Relaxed crystal structures

BaIn2Sb4 (Pnma), relaxed in r2SCAN:
{"group": "Pnma", "cell": {"a": 10.332, "b": 4.559, "c": 19.829}, "sites": [["Ba", "4c", 0.2535, 0.25, 0.0464], ["In", "4c", 0.3544, 0.25, 0.3629], ["In", "4c", 0.372, 0.25, 0.7294], ["Sb", "4c", 0.0177, 0.25, 0.6431], ["Sb", "4c", 0.1079, 0.25, 0.4272], ["Sb", "4c", 0.2975, 0.25, 0.2246], ["Sb", "4c", 0.4964, 0.25, 0.599]]}

BaIn2Sb4 (Pmn21), relaxed in r2SCAN:
{"group": "Pmn2_1", "cell": {"a": 4.943, "b": 8.863, "c": 12.269}, "sites": [["Ba", "2a", 0, 0.3375, 0.559], ["In", "2a", 0, 0.0759, 0.1225], ["In", "2a", 0, 0.5712, 0.8434], ["Sb", "2a", 0, 0.3732, 0.0361], ["Sb", "2a", 0, 0.8757, 0.9275], ["Sb", "2a", 0, 0.5276, 0.2398], ["Sb", "2a", 0, 0.0186, 0.7276]]}

Ba4In2Te2Se5 (P4/mbm), relaxed in r2SCAN:
{"group": "P4/mbm", "cell": {"a": 8.688, "c": 11.423}, "sites": [["Ba", "4e", 0, 0, 0.2845], ["Ba", "4g", 0.1565, 0.6565, 0], ["In", "4f", 0, 0.5, 0.3446], ["Te", "4h", 0.1791, 0.6791, 0.5], ["Se", "2a", 0, 0, 0], ["Se", "8k", 0.3421, 0.8421, 0.1975]]}

Ba4In2Te2Se5 (Imm2), relaxed in r2SCAN:
{"group": "Imm2", "cell": {"a": 4.419, "b": 31.267, "c": 7.905}, "sites": [["Ba", "4d", 0, 0.0718, 0.15], ["Ba", "4d", 0, 0.1733, 0.6533], ["In", "4d", 0, 0.3198, 0.6231], ["Te", "4d", 0, 0.2349, 0.06], ["Se", "2b", 0, 0.5, 0.6638], ["Se", "4d", 0, 0.3664, 0.8887], ["Se", "4d", 0, 0.3764, 0.3845]]}

BaIn2Te2S2 (Cccm), relaxed in r2SCAN:
{"group": "Cccm", "cell": {"a": 6.977, "b": 11.817, "c": 11.645}, "sites": [["Ba", "4a", 0, 0, 0.25], ["In", "8l", 0.0151, 0.2711, 0], ["Te", "8k", 0.25, 0.25, 0.3201], ["S", "8l", 0.2158, 0.0915, 0]]}
